Relaxed surfaces of CaLa5Se8 (I-4)

Miller indices refer to the conventional cell with roughly a = 9.1 Å, c = 9.1 Å. A slab's termination, or an adsorbate's site, needn't be the most stable one. Unless it was free, the lattice is the bulk crystal's, which may come from another functional.

A (321) slab (5 Ca, 25 La and 40 Se atoms), relaxed in r2SCAN+rVV10 with the first 28 atoms held:
70
Lattice="7.827 0 0 -2.535 19.5456 0 0 0 28.8039" pbc="T T F"
Se 6.744 1.163 12.308
La 2.625 18.107 12.367
Se 4.196 13.17 12.508
La 5.262 7.501 12.646
La 3.922 2.639 12.677
Se 3.129 9.894 12.698
Se -0.789 9.975 12.653
Ca 0 4.167 12.973
Se 2.913 5.624 13.142
Se 1.592 15.37 13.211
Se 5.586 17.246 13.521
La 1.334 12.194 13.576
Se 0.333 19.532 13.746
La 1.311 7.968 14.203
Se -1.039 13.724 14.721
La 5.204 11.122 14.78
Se 6.775 6.185 14.92
La 0.014 0.516 15.058
Se 5.709 2.91 15.111
Se 1.79 2.99 15.066
La 3.966 15.2 15.09
Ca 0.044 16.728 15.386
Se 4.171 8.385 15.624
Se 2.958 18.185 15.554
Se 0.338 10.261 15.934
La 3.914 5.209 15.989
Se 2.912 12.548 16.158
La 3.89 0.983 16.616
Se 4.499 4.336 7.849
Se 0.561 4.656 7.938
La 2.36 2.345 8.077
Se 0.133 0.307 8.194
Se -0.734 9.486 8.328
Ca 3.044 18.278 8.649
La 6.382 6.673 8.787
La 6.533 2.651 9.405
Se 3.994 8.204 9.806
Se 4.115 0.773 9.941
La 2.657 5.561 10.037
Se 0.739 16.872 10.099
Se 4.646 16.649 10.199
La 1.312 9.714 10.283
Ca 5.421 10.872 10.37
La 2.589 14.544 10.488
Se 0.303 12.627 10.633
Se 1.501 2.833 10.872
La -1.283 19.043 11.009
Se 5.525 4.776 11.215
Se 0.282 7.016 11.27
La -1.193 14.971 11.804
La -0.025 4.193 17.188
Se 1.499 6.918 17.245
Se -1.006 18.624 17.236
La 6.577 8.166 17.428
Se 1.743 15.436 17.352
La -0.104 12.826 17.463
Ca 2.668 9.828 17.693
Se 5.737 15.226 17.885
Se 6.848 1.378 17.986
Se 5.38 10.98 18.15
Se 2.672 3.274 18.336
Se 5.603 5.679 18.439
La 3.955 17.706 18.649
La 3.502 13.522 19.03
Se 1.565 19.285 19.477
La 1.433 0.984 19.641
Se 1.429 11.589 19.59
La 0.173 16.704 19.598
Se 2.731 15.771 20.694
Se -2.021 18.127 20.916
